Relaxed structures from a DFT study of these cases:
- Mo(C6H6)2 adsorbed on a full inhibitor layer of bis(dimethylamino)dimethylsilane (bound by SiMe2(NMe2)2 + H* → SiC4H12N* + C2H7N; 1.8 per nm²) on amorphous Al2O3 with 7.2 OH per nm²
- the reaction Mo(C6H6)2 → Mo(C6H6)* + C6H6 at a full inhibitor layer of bis(dimethylamino)dimethylsilane (bound by SiMe2(NMe2)2 + H* → SiC4H12N* + C2H7N; 1.8 per nm²) on amorphous Al2O3 with 7.2 OH per nm²
- the reaction [C4H12NSi]* + Mo(C6H6)2 → [C4H12NSi]Mo(C6H6)* + C6H6 at a full inhibitor layer of bis(dimethylamino)dimethylsilane (bound by SiMe2(NMe2)2 + H* → SiC4H12N* + C2H7N; 1.8 per nm²) on amorphous Al2O3 with 7.2 OH per nm²
- Mo(C6H6)2 adsorbed on a full inhibitor layer of bis(dimethylamino)dimethylsilane (bound by SiMe2(NMe2)2 + H* → SiC4H12N* + C2H7N; 1.8 per nm²), less one molecule per cell, on amorphous Al2O3 with 7.2 OH per nm²
- the reaction Mo(C6H6)2 → Mo(C6H6)* + C6H6 at a full inhibitor layer of bis(dimethylamino)dimethylsilane (bound by SiMe2(NMe2)2 + H* → SiC4H12N* + C2H7N; 1.8 per nm²), less one molecule per cell, on amorphous Al2O3 with 7.2 OH per nm²
- the reaction [C4H12NSi]* + Mo(C6H6)2 → [C4H12NSi]Mo(C6H6)* + C6H6 at a full inhibitor layer of bis(dimethylamino)dimethylsilane (bound by SiMe2(NMe2)2 + H* → SiC4H12N* + C2H7N; 1.8 per nm²), less one molecule per cell, on amorphous Al2O3 with 7.2 OH per nm²

They can include metastable forms and reference structures, such as a clean host or a free molecule. Learned potentials proposed many of the starting structures, and made any amorphous part.

A slab (Al36C14H42MoN2O61Si2), relaxed in r2SCAN+rVV10 with the first 52 atoms held:
158
Lattice="10.3634 0 0 -0.0736 10.699 0 0 0 32.5" pbc="T T F"
H 0.559 4.656 6
H 9.607 0.713 6.199
H 5.632 10.403 6.731
O 0.467 5.129 6.829
O 9.748 10.666 6.761
H 9.216 6.821 7.071
O 5.081 10.394 7.52
H 5.85 3.325 7.611
H 1.074 0.032 7.696
O 8.667 6.339 7.703
O 9.895 2.857 7.856
O 7.309 9.059 7.923
O 7.394 1.112 8.008
O 5.21 2.731 8.013
O 2.407 3.369 8.13
Al 9.449 4.684 8.081
Al 1.776 5.05 8.104
O 2.843 6.349 8.106
Al 8.641 10.293 8.097
O 1.708 0.529 8.281
Al 1.059 2.227 8.485
Al 5.694 1.061 8.626
O 7.882 4.029 8.639
O 9.609 8.793 8.656
Al 8.473 2.212 8.85
Al 5.698 9.097 8.78
Al 8.071 7.672 8.858
O 3.776 9.044 9.201
Al 3.864 3.176 9.336
O 0.419 4.942 9.326
O 9.387 0.712 9.424
Al 3.141 7.388 9.432
O 4.031 1.361 9.509
O 6.329 7.542 9.528
Al 2.936 10.63 9.5
O 5.972 10.427 9.972
Al 6.879 4.149 10.114
O 0.801 2.328 10.245
O 5.134 4.168 10.174
Al 10.305 8.272 10.16
O 1.593 7.613 10.329
O 9.011 7.104 10.36
O 7.605 2.534 10.503
O 2.728 4.054 10.619
Al 0.226 0.58 10.739
O 4.096 6.629 10.674
Al 0.954 4.024 10.781
O 1.936 10.629 10.955
O 7.274 5.504 11.122
Al 5.875 6.843 11.183
O 9.971 9.604 11.252
Al 4.009 4.947 11.604
Al 5.881 10.117 11.641
Al 8.892 5.933 11.703
O 10.054 4.544 11.952
Al 8.01 1.812 12.087
Al 1.99 7.263 12.084
O 9.738 1.324 12.214
O 6.369 8.454 12.208
O 4.385 10.538 12.497
O 6.882 0.548 12.581
O 2.474 5.643 12.567
O 5.237 5.968 12.616
O 0.273 7.415 12.666
Al 2.55 10.394 12.692
O 4.506 3.565 12.756
Al 10.097 9.116 12.895
O 2.723 8.535 13.067
O 7.624 3.123 13.169
O 2.308 1.422 13.33
O 8.614 5.915 13.514
O 0.87 10.226 13.54
Al 0.389 1.204 13.715
Al 3.493 2.587 13.824
Al 6.006 3.347 13.758
Al 9.673 4.354 13.808
Al 7.07 8.529 13.894
O 8.819 8.597 13.946
Al 5.358 0.24 14.034
O 0.312 2.915 14.329
Al 2.271 5.352 14.314
Al 5.131 6.161 14.316
O 5.08 1.92 14.486
O 0.548 5.506 14.54
Al 9.964 7.039 14.466
H 1.254 3.247 14.643
O 2.635 3.736 14.804
O 6.492 7.156 14.81
O 6.635 10.025 14.818
O 9.391 0.938 14.946
O 6.041 4.724 14.895
O 3.492 6.572 14.854
Al 2.837 8.331 14.94
O 3.893 9.974 14.896
Al 7.641 5.621 15.091
O 0.977 8.05 15.214
O 8.645 4.113 15.337
Al 8.052 10.676 15.72
Al 9.181 2.51 15.9
O 8.852 6.722 15.946
H 3.909 10.077 15.862
H 0.781 8.306 16.145
H 8.54 7.572 16.33
O 7.688 1.536 16.596
O 3.098 8.509 16.697
O 8.499 9.373 16.769
H 4.532 1.313 16.872
H 1.292 5.827 17.137
H 9.396 9.34 17.125
H 5.885 4.077 17.188
O 10.228 2.574 17.269
H 0.545 3.248 17.315
H 5.349 10.525 17.29
H 2.996 5.512 17.514
C 5.158 0.835 17.629
H 7.534 4.186 17.824
H 1.67 10.563 17.776
Si 6.668 1.885 17.897
C 2.094 6.028 17.856
C 6.547 3.735 17.989
Si 2.43 7.862 18.014
N 0.846 8.659 18.17
H 0.01 10.613 18.359
H 4.576 0.75 18.546
C 0.969 10.095 18.469
H 1.805 5.582 18.811
H 10.156 6.96 18.841
H 6.071 4.305 18.891
C 10.286 8.009 19.108
H 9.302 8.481 19.066
H 9.025 2.787 19.199
H 4.463 7.685 19.391
N 7.364 1.47 19.452
C 3.506 8.205 19.496
H 1.32 10.278 19.495
H 3.72 9.272 19.589
H 8.116 10.215 19.57
H 3.16 2.832 19.676
H 6.35 10.306 19.674
C 7.352 0.098 19.965
C 8.415 2.334 19.982
H 0.274 8.068 20.149
H 3.907 5.171 20.151
Mo 6.095 3.09 20.357
H 3.051 7.868 20.431
C 3.868 3.027 20.474
H 9.067 1.765 20.648
H 8.038 3.176 20.683
C 4.281 4.354 20.758
H 4.171 0.923 20.973
H 7.397 0.119 21.055
C 4.455 1.946 21.203
C 5.244 4.625 21.766
H 5.571 5.639 21.952
C 5.362 2.205 22.275
C 5.787 3.534 22.512
H 5.792 1.387 22.841
H 6.552 3.726 23.257

A slab (Al36C16H37MoNO61Si), relaxed in r2SCAN+rVV10 with the first 52 atoms held:
153
Lattice="10.3634 0 0 -0.0736 10.699 0 0 0 30" pbc="T T F"
H 0.559 4.656 6
H 9.607 0.713 6.199
H 5.632 10.403 6.731
O 0.467 5.129 6.829
O 9.748 10.666 6.761
H 9.216 6.821 7.071
O 5.081 10.394 7.52
H 5.85 3.325 7.611
H 1.074 0.032 7.696
O 8.667 6.339 7.703
O 9.895 2.857 7.856
O 7.309 9.059 7.923
O 7.394 1.112 8.008
O 5.21 2.731 8.013
O 2.407 3.369 8.13
Al 9.449 4.684 8.081
Al 1.776 5.05 8.104
O 2.843 6.349 8.106
Al 8.641 10.293 8.097
O 1.708 0.529 8.281
Al 1.059 2.227 8.485
Al 5.694 1.061 8.626
O 7.882 4.029 8.639
O 9.609 8.793 8.656
Al 8.473 2.212 8.85
Al 5.698 9.097 8.78
Al 8.071 7.672 8.858
O 3.776 9.044 9.201
Al 3.864 3.176 9.336
O 0.419 4.942 9.326
O 9.387 0.712 9.424
Al 3.141 7.388 9.432
O 4.031 1.361 9.509
O 6.329 7.542 9.528
Al 2.936 10.63 9.5
O 5.972 10.427 9.972
Al 6.879 4.149 10.114
O 0.801 2.328 10.245
O 5.134 4.168 10.174
Al 10.305 8.272 10.16
O 1.593 7.613 10.329
O 9.011 7.104 10.36
O 7.605 2.534 10.503
O 2.728 4.054 10.619
Al 0.226 0.58 10.739
O 4.096 6.629 10.674
Al 0.954 4.024 10.781
O 1.936 10.629 10.955
O 7.274 5.504 11.122
Al 5.875 6.843 11.183
O 9.971 9.604 11.252
Al 4.009 4.947 11.604
Al 8.891 5.932 11.696
Al 5.908 10.135 11.652
O 10.045 4.535 11.951
Al 8.039 1.811 12.077
Al 1.979 7.265 12.084
O 9.772 1.341 12.22
O 6.354 8.437 12.185
O 6.984 0.51 12.544
O 4.398 10.531 12.518
O 2.464 5.642 12.56
O 5.235 5.957 12.617
O 0.248 7.423 12.657
Al 2.547 10.376 12.698
O 4.518 3.553 12.77
Al 10.073 9.127 12.895
O 2.724 8.524 13.068
O 7.646 3.104 13.192
O 2.3 1.416 13.334
O 8.596 5.921 13.504
O 0.869 10.211 13.541
Al 0.406 1.195 13.725
Al 3.484 2.584 13.821
Al 6.015 3.303 13.784
Al 9.65 4.343 13.801
Al 7.036 8.495 13.857
O 8.785 8.628 13.953
Al 5.223 0.17 14.122
Al 2.253 5.357 14.306
Al 5.117 6.123 14.32
O 0.286 2.901 14.39
Al 9.938 7.026 14.435
O 5.047 1.883 14.508
O 0.528 5.495 14.508
H 1.242 3.255 14.674
O 2.605 3.732 14.788
O 6.473 7.134 14.804
O 6.56 9.972 14.778
O 6.037 4.694 14.914
O 3.486 6.56 14.855
O 9.422 0.9 14.961
Al 2.816 8.322 14.961
O 3.777 9.971 14.956
Al 7.626 5.624 15.093
O 0.952 8.014 15.168
O 8.643 4.141 15.346
Al 8.006 10.648 15.602
Al 9.136 2.513 15.851
O 8.84 6.746 15.927
H 3.727 10.335 15.938
H 0.924 8.045 16.136
O 7.568 1.583 16.271
H 8.542 7.596 16.313
H 2.385 1.668 16.677
O 2.818 8.335 16.746
H 1.579 0.09 16.767
H 6.846 1.841 16.846
O 8.384 9.427 16.78
H 0.971 5.744 16.943
H 0.478 3.201 17.231
C 2.277 0.758 17.281
O 10.091 2.576 17.328
N 3.582 0.102 17.434
H 4.658 1.904 17.372
H 9.02 9.613 17.473
H 5.854 8.751 17.55
H 2.799 4.169 17.685
C 0.917 5.184 17.868
C 4.562 1.014 18.009
Si 3.438 9.109 18.007
H 5.533 0.52 18.091
H 1.83 1.054 18.236
C 1.895 4.326 18.265
H 9.281 5.897 18.358
C 5.175 8.57 18.389
H 8.07 0.645 18.496
H 5.162 7.491 18.571
C 10.118 5.311 18.72
H 6.684 2.73 18.818
H 4.282 1.36 19.013
H 1.306 9.305 19.241
H 5.599 9.047 19.276
C 8.222 1.26 19.375
C 7.5 2.48 19.488
Mo 9.661 3.034 19.501
C 1.675 3.622 19.514
C 2.314 8.958 19.482
H 2.389 2.864 19.817
H 2.233 7.912 19.79
H 9.882 0.033 20.088
C 10.267 5.138 20.124
C 9.311 0.944 20.224
H 2.671 9.537 20.337
C 0.914 4.251 20.54
C 7.782 3.335 20.603
H 7.211 4.245 20.749
H 9.643 5.653 20.845
C 9.583 1.813 21.329
C 8.728 2.918 21.574
H 1.091 4.06 21.593
H 0.016 1.575 22.024
H 8.981 3.602 22.379

A slab (Al36C16H37MoNO61Si), relaxed in r2SCAN+rVV10 with the first 52 atoms held:
153
Lattice="10.3634 0 0 -0.0736 10.699 0 0 0 30" pbc="T T F"
H 0.559 4.656 6
H 9.607 0.713 6.199
H 5.632 10.403 6.731
O 0.467 5.129 6.829
O 9.748 10.666 6.761
H 9.216 6.821 7.071
O 5.081 10.394 7.52
H 5.85 3.325 7.611
H 1.074 0.032 7.696
O 8.667 6.339 7.703
O 9.895 2.857 7.856
O 7.309 9.059 7.923
O 7.394 1.112 8.008
O 5.21 2.731 8.013
O 2.407 3.369 8.13
Al 9.449 4.684 8.081
Al 1.776 5.05 8.104
O 2.843 6.349 8.106
Al 8.641 10.293 8.097
O 1.708 0.529 8.281
Al 1.059 2.227 8.485
Al 5.694 1.061 8.626
O 7.882 4.029 8.639
O 9.609 8.793 8.656
Al 8.473 2.212 8.85
Al 5.698 9.097 8.78
Al 8.071 7.672 8.858
O 3.776 9.044 9.201
Al 3.864 3.176 9.336
O 0.419 4.942 9.326
O 9.387 0.712 9.424
Al 3.141 7.388 9.432
O 4.031 1.361 9.509
O 6.329 7.542 9.528
Al 2.936 10.63 9.5
O 5.972 10.427 9.972
Al 6.879 4.149 10.114
O 0.801 2.328 10.245
O 5.134 4.168 10.174
Al 10.305 8.272 10.16
O 1.593 7.613 10.329
O 9.011 7.104 10.36
O 7.605 2.534 10.503
O 2.728 4.054 10.619
Al 0.226 0.58 10.739
O 4.096 6.629 10.674
Al 0.954 4.024 10.781
O 1.936 10.629 10.955
O 7.274 5.504 11.122
Al 5.875 6.843 11.183
O 9.971 9.604 11.252
Al 4.009 4.947 11.604
Al 5.882 10.12 11.644
Al 8.892 5.935 11.698
O 10.053 4.546 11.948
Al 8.011 1.813 12.087
Al 1.991 7.263 12.086
O 9.741 1.324 12.216
O 6.364 8.451 12.199
O 4.383 10.524 12.517
O 6.888 0.548 12.576
O 2.476 5.642 12.569
O 5.235 5.969 12.618
O 0.27 7.414 12.656
Al 2.546 10.387 12.689
O 4.514 3.564 12.764
Al 10.096 9.116 12.893
O 2.724 8.53 13.079
O 7.626 3.116 13.18
O 2.31 1.417 13.333
O 8.611 5.922 13.505
O 0.875 10.222 13.529
Al 0.4 1.201 13.714
Al 3.491 2.587 13.822
Al 6.009 3.332 13.782
Al 9.674 4.361 13.8
Al 7.063 8.521 13.883
O 8.811 8.601 13.935
Al 5.339 0.225 14.057
O 0.307 2.918 14.321
Al 2.268 5.349 14.315
Al 5.126 6.15 14.32
O 5.065 1.907 14.495
O 0.547 5.513 14.533
Al 9.954 7.04 14.453
H 1.244 3.247 14.651
O 2.631 3.733 14.804
O 6.486 7.151 14.804
O 6.625 10.011 14.804
O 6.042 4.72 14.91
O 3.487 6.567 14.869
O 3.893 9.95 14.945
O 9.438 0.917 14.965
Al 2.82 8.324 14.959
Al 7.64 5.631 15.083
O 0.951 8.064 15.193
O 8.656 4.133 15.329
Al 8.053 10.668 15.686
Al 9.186 2.518 15.874
O 8.847 6.734 15.937
H 3.902 10.054 15.912
H 0.723 8.358 16.103
H 8.529 7.586 16.313
O 7.661 1.569 16.419
H 3.863 1.788 16.666
O 3.015 8.48 16.731
O 8.465 9.369 16.751
H 7.034 1.798 17.13
H 1.022 5.886 17.112
H 9.359 9.317 17.116
H 7.118 4.051 17.156
O 10.206 2.625 17.266
H 5.681 0.189 17.358
H 0.253 3.479 17.416
H 2.701 5.465 17.484
H 5.015 5.294 17.646
C 4.009 1.543 17.711
H 1.577 10.581 17.676
C 1.835 6.036 17.829
Si 2.262 7.853 18.011
C 5.062 0.678 18.104
N 0.708 8.714 18.139
C 6.757 4.111 18.175
H -0.064 10.692 18.31
H 2.342 2.752 18.385
C 0.884 10.152 18.399
C 5.561 4.815 18.451
C 3.16 2.111 18.689
H 1.523 5.605 18.785
H 9.908 7.096 18.836
H 8.388 2.928 18.977
C 10.14 8.125 19.111
H 9.201 8.685 19.122
Mo 5.3 2.679 19.224
C 7.472 3.461 19.212
H 4.282 7.73 19.418
H 1.279 10.35 19.406
C 5.289 0.403 19.474
C 3.272 8.128 19.551
C 5.077 4.87 19.78
H 3.371 9.192 19.769
H 6.026 10.445 19.766
H 4.149 5.383 19.997
C 3.373 1.819 20.058
H 0.181 8.137 20.134
H 2.83 7.64 20.424
C 4.443 0.977 20.453
C 6.98 3.511 20.536
H 2.732 2.266 20.809
C 5.785 4.218 20.819
H 7.507 2.998 21.331
H 4.612 0.773 21.504
H 5.395 4.237 21.83

A slab (Al36C16H37MoNO61Si), relaxed in r2SCAN+rVV10 with the first 52 atoms held:
153
Lattice="10.3634 0 0 -0.0736 10.699 0 0 0 30" pbc="T T F"
H 0.559 4.656 6
H 9.607 0.713 6.199
H 5.632 10.403 6.731
O 0.467 5.129 6.829
O 9.748 10.666 6.761
H 9.216 6.821 7.071
O 5.081 10.394 7.52
H 5.85 3.325 7.611
H 1.074 0.032 7.696
O 8.667 6.339 7.703
O 9.895 2.857 7.856
O 7.309 9.059 7.923
O 7.394 1.112 8.008
O 5.21 2.731 8.013
O 2.407 3.369 8.13
Al 9.449 4.684 8.081
Al 1.776 5.05 8.104
O 2.843 6.349 8.106
Al 8.641 10.293 8.097
O 1.708 0.529 8.281
Al 1.059 2.227 8.485
Al 5.694 1.061 8.626
O 7.882 4.029 8.639
O 9.609 8.793 8.656
Al 8.473 2.212 8.85
Al 5.698 9.097 8.78
Al 8.071 7.672 8.858
O 3.776 9.044 9.201
Al 3.864 3.176 9.336
O 0.419 4.942 9.326
O 9.387 0.712 9.424
Al 3.141 7.388 9.432
O 4.031 1.361 9.509
O 6.329 7.542 9.528
Al 2.936 10.63 9.5
O 5.972 10.427 9.972
Al 6.879 4.149 10.114
O 0.801 2.328 10.245
O 5.134 4.168 10.174
Al 10.305 8.272 10.16
O 1.593 7.613 10.329
O 9.011 7.104 10.36
O 7.605 2.534 10.503
O 2.728 4.054 10.619
Al 0.226 0.58 10.739
O 4.096 6.629 10.674
Al 0.954 4.024 10.781
O 1.936 10.629 10.955
O 7.274 5.504 11.122
Al 5.875 6.843 11.183
O 9.971 9.604 11.252
Al 4.009 4.947 11.604
Al 5.88 10.116 11.641
Al 8.892 5.935 11.7
O 10.055 4.546 11.95
Al 8.008 1.813 12.088
Al 1.991 7.264 12.085
O 9.738 1.324 12.216
O 6.367 8.452 12.203
O 4.382 10.527 12.505
O 6.88 0.548 12.577
O 2.476 5.643 12.569
O 5.236 5.969 12.618
O 0.271 7.415 12.658
Al 2.546 10.39 12.689
O 4.508 3.569 12.767
Al 10.097 9.116 12.893
O 2.724 8.532 13.075
O 7.623 3.119 13.177
O 2.309 1.419 13.333
O 8.614 5.922 13.507
O 0.873 10.224 13.532
Al 0.394 1.201 13.716
Al 3.491 2.587 13.827
Al 6.008 3.34 13.778
Al 9.677 4.363 13.803
Al 7.067 8.526 13.889
O 8.815 8.599 13.938
Al 5.352 0.229 14.037
O 0.309 2.918 14.324
Al 2.272 5.351 14.315
Al 5.129 6.153 14.321
O 5.071 1.909 14.484
O 0.551 5.513 14.536
Al 9.959 7.043 14.457
H 1.245 3.247 14.65
O 2.632 3.735 14.81
O 6.489 7.154 14.807
O 6.631 10.02 14.808
O 6.045 4.723 14.912
O 3.49 6.569 14.866
O 3.906 9.951 14.927
O 9.422 0.925 14.962
Al 2.829 8.328 14.952
Al 7.643 5.632 15.085
O 0.961 8.063 15.197
O 8.658 4.132 15.33
Al 8.048 10.677 15.705
Al 9.194 2.522 15.883
O 8.851 6.735 15.94
H 3.927 10.051 15.894
H 0.737 8.36 16.108
H 8.534 7.585 16.319
O 7.674 1.577 16.457
H 5.018 1.242 16.65
O 3.04 8.491 16.72
O 8.473 9.377 16.762
H 1.082 5.89 17.142
H 9.369 9.33 17.123
H 7.086 1.824 17.193
H 3.065 2.659 17.217
H 7.23 4.189 17.249
O 10.221 2.605 17.269
H 0.363 3.408 17.405
H 2.764 5.493 17.539
C 4.688 1.288 17.68
H 1.633 10.603 17.66
H 5.159 5.487 17.781
C 1.887 6.061 17.864
C 3.583 2.115 18
Si 2.3 7.883 18.016
N 0.747 8.745 18.14
H 0.06 0.032 18.276
C 6.862 4.228 18.266
C 0.929 10.186 18.382
H 6.144 10.634 18.443
C 5.687 4.957 18.567
C 5.383 0.581 18.696
H 1.568 5.644 18.824
H 9.943 7.139 18.86
H 8.454 2.967 19.028
C 10.183 8.17 19.123
H 9.247 8.735 19.137
C 3.166 2.228 19.348
Mo 5.363 2.805 19.256
C 7.553 3.518 19.28
H 4.331 7.786 19.41
H 1.315 10.394 19.39
C 3.325 8.195 19.538
H 2.319 2.855 19.6
H 3.434 9.265 19.717
C 5.199 4.977 19.896
C 4.969 0.707 20.044
H 4.288 5.512 20.131
H 0.231 8.189 20.144
C 3.858 1.525 20.367
H 2.889 7.742 20.433
C 7.058 3.534 20.605
H 5.496 0.172 20.825
C 5.884 4.266 20.913
H 3.546 1.628 21.4
H 7.57 2.98 21.383
H 5.494 4.263 21.925

A slab (Al36C4H25NO61Si), relaxed in r2SCAN+rVV10 with the first 52 atoms held:
128
Lattice="10.3634 0 0 -0.0736 10.699 0 0 0 27.5" pbc="T T F"
H 0.559 4.656 6
H 9.607 0.713 6.199
H 5.632 10.403 6.731
O 0.467 5.129 6.829
O 9.748 10.666 6.761
H 9.216 6.821 7.071
O 5.081 10.394 7.52
H 5.85 3.325 7.611
H 1.074 0.032 7.696
O 8.667 6.339 7.703
O 9.895 2.857 7.856
O 7.309 9.059 7.923
O 7.394 1.112 8.008
O 5.21 2.731 8.013
O 2.407 3.369 8.13
Al 9.449 4.684 8.081
Al 1.776 5.05 8.104
O 2.843 6.349 8.106
Al 8.641 10.293 8.097
O 1.708 0.529 8.281
Al 1.059 2.227 8.485
Al 5.694 1.061 8.626
O 7.882 4.029 8.639
O 9.609 8.793 8.656
Al 8.473 2.212 8.85
Al 5.698 9.097 8.78
Al 8.071 7.672 8.858
O 3.776 9.044 9.201
Al 3.864 3.176 9.336
O 0.419 4.942 9.326
O 9.387 0.712 9.424
Al 3.141 7.388 9.432
O 4.031 1.361 9.509
O 6.329 7.542 9.528
Al 2.936 10.63 9.5
O 5.972 10.427 9.972
Al 6.879 4.149 10.114
O 0.801 2.328 10.245
O 5.134 4.168 10.174
Al 10.305 8.272 10.16
O 1.593 7.613 10.329
O 9.011 7.104 10.36
O 7.605 2.534 10.503
O 2.728 4.054 10.619
Al 0.226 0.58 10.739
O 4.096 6.629 10.674
Al 0.954 4.024 10.781
O 1.936 10.629 10.955
O 7.274 5.504 11.122
Al 5.875 6.843 11.183
O 9.971 9.604 11.252
Al 4.009 4.947 11.604
Al 5.881 10.12 11.642
Al 8.892 5.933 11.7
O 10.055 4.546 11.952
Al 8.01 1.817 12.089
Al 1.99 7.265 12.083
O 9.739 1.326 12.214
O 6.372 8.452 12.194
O 4.384 10.532 12.504
O 6.883 0.551 12.58
O 2.475 5.645 12.568
O 5.237 5.968 12.619
O 0.271 7.417 12.661
Al 2.549 10.395 12.688
O 4.512 3.567 12.77
Al 10.099 9.118 12.894
O 2.724 8.535 13.069
O 7.626 3.121 13.181
O 2.308 1.423 13.332
O 8.612 5.921 13.509
O 0.875 10.226 13.532
Al 0.398 1.206 13.712
Al 3.493 2.587 13.834
Al 6.008 3.336 13.784
Al 9.675 4.363 13.808
Al 7.062 8.513 13.879
O 8.812 8.606 13.939
Al 5.355 0.236 14.04
O 0.306 2.919 14.333
Al 2.269 5.354 14.313
Al 5.128 6.148 14.323
O 5.07 1.911 14.502
O 0.548 5.515 14.535
Al 9.957 7.042 14.458
H 1.248 3.252 14.654
O 2.627 3.738 14.803
O 6.489 7.148 14.806
O 6.629 10.003 14.796
O 9.416 0.923 14.943
O 6.042 4.719 14.918
O 3.488 6.575 14.862
Al 2.829 8.332 14.941
O 3.905 9.961 14.914
Al 7.641 5.625 15.09
O 0.962 8.064 15.196
O 8.655 4.132 15.34
Al 8.06 10.647 15.668
Al 9.184 2.518 15.876
O 8.849 6.736 15.94
H 3.922 10.039 15.882
H 0.743 8.373 16.103
H 8.539 7.591 16.315
O 7.641 1.552 16.4
O 3.047 8.526 16.706
O 8.499 9.374 16.751
H 7.048 1.751 17.125
H 9.395 9.341 17.114
H 1.107 5.931 17.151
O 10.172 2.533 17.281
H 0.344 3.301 17.483
H 2.797 5.56 17.529
H 1.653 10.647 17.648
C 1.914 6.109 17.868
Si 2.324 7.926 18.015
N 0.777 8.794 18.152
H 0.086 0.081 18.264
C 0.954 10.238 18.379
H 1.611 5.681 18.827
H 9.987 7.193 18.893
C 10.219 8.227 19.145
H 9.28 8.788 19.154
H 4.357 7.741 19.383
H 1.335 10.455 19.387
C 3.388 8.229 19.515
H 3.579 9.294 19.669
H 0.268 8.259 20.165
H 2.94 7.832 20.428

A slab (Al36C4H25NO61Si), relaxed in r2SCAN+rVV10 with the first 52 atoms held:
128
Lattice="10.3634 0 0 -0.0736 10.699 0 0 0 27.5" pbc="T T F"
H 0.559 4.656 6
H 9.607 0.713 6.199
H 5.632 10.403 6.731
O 0.467 5.129 6.829
O 9.748 10.666 6.761
H 9.216 6.821 7.071
O 5.081 10.394 7.52
H 5.85 3.325 7.611
H 1.074 0.032 7.696
O 8.667 6.339 7.703
O 9.895 2.857 7.856
O 7.309 9.059 7.923
O 7.394 1.112 8.008
O 5.21 2.731 8.013
O 2.407 3.369 8.13
Al 9.449 4.684 8.081
Al 1.776 5.05 8.104
O 2.843 6.349 8.106
Al 8.641 10.293 8.097
O 1.708 0.529 8.281
Al 1.059 2.227 8.485
Al 5.694 1.061 8.626
O 7.882 4.029 8.639
O 9.609 8.793 8.656
Al 8.473 2.212 8.85
Al 5.698 9.097 8.78
Al 8.071 7.672 8.858
O 3.776 9.044 9.201
Al 3.864 3.176 9.336
O 0.419 4.942 9.326
O 9.387 0.712 9.424
Al 3.141 7.388 9.432
O 4.031 1.361 9.509
O 6.329 7.542 9.528
Al 2.936 10.63 9.5
O 5.972 10.427 9.972
Al 6.879 4.149 10.114
O 0.801 2.328 10.245
O 5.134 4.168 10.174
Al 10.305 8.272 10.16
O 1.593 7.613 10.329
O 9.011 7.104 10.36
O 7.605 2.534 10.503
O 2.728 4.054 10.619
Al 0.226 0.58 10.739
O 4.096 6.629 10.674
Al 0.954 4.024 10.781
O 1.936 10.629 10.955
O 7.274 5.504 11.122
Al 5.875 6.843 11.183
O 9.971 9.604 11.252
Al 4.009 4.947 11.604
Al 5.903 10.123 11.641
Al 8.89 5.932 11.698
O 10.052 4.544 11.954
Al 8.023 1.814 12.082
Al 1.983 7.268 12.088
O 9.754 1.333 12.216
O 6.37 8.44 12.187
O 4.394 10.535 12.48
O 6.924 0.536 12.567
O 2.473 5.649 12.573
O 5.238 5.963 12.62
O 0.255 7.431 12.67
Al 2.557 10.385 12.7
O 4.514 3.559 12.76
Al 10.083 9.134 12.9
O 2.731 8.529 13.066
O 7.63 3.117 13.176
O 2.305 1.429 13.325
O 8.607 5.934 13.506
O 0.88 10.221 13.535
Al 0.409 1.203 13.714
Al 3.485 2.596 13.825
Al 6.009 3.331 13.768
Al 9.671 4.36 13.808
Al 7.049 8.499 13.865
Al 5.287 0.212 14.049
O 8.799 8.655 13.979
Al 2.266 5.365 14.325
Al 5.12 6.138 14.324
O 0.295 2.91 14.365
O 5.064 1.904 14.501
O 0.542 5.505 14.526
Al 9.959 7.034 14.455
H 1.228 3.253 14.688
O 2.633 3.746 14.802
O 6.482 7.141 14.809
O 6.569 9.978 14.773
O 9.424 0.9 14.937
O 6.039 4.707 14.914
O 3.494 6.585 14.87
O 3.798 10.014 14.891
Al 2.828 8.349 14.955
Al 7.637 5.625 15.089
O 0.97 8.035 15.178
O 8.641 4.132 15.33
Al 8.035 10.629 15.597
H 3.746 10.403 15.834
Al 9.153 2.509 15.851
O 8.851 6.74 15.932
H 0.889 8.142 16.136
O 7.589 1.531 16.324
H 8.571 7.593 16.323
H 2.401 1.781 16.674
H 6.743 1.832 16.659
O 2.867 8.438 16.741
H 1.611 0.199 16.833
O 8.498 9.414 16.76
C 2.333 0.88 17.292
H 4.702 2.04 17.323
O 10.105 2.622 17.276
N 3.642 0.23 17.411
H 5.901 8.856 17.356
H 8.25 9.513 17.68
H 10.107 1.91 17.912
C 4.618 1.157 17.969
Si 3.533 9.238 17.959
H 5.593 0.674 18.054
H 1.942 1.196 18.268
C 5.296 8.711 18.256
H 5.305 7.641 18.48
H 4.332 1.515 18.969
H 5.773 9.225 19.094
H 1.469 9.361 19.318
C 2.506 9.073 19.504
H 2.499 8.038 19.854
H 2.887 9.697 20.317
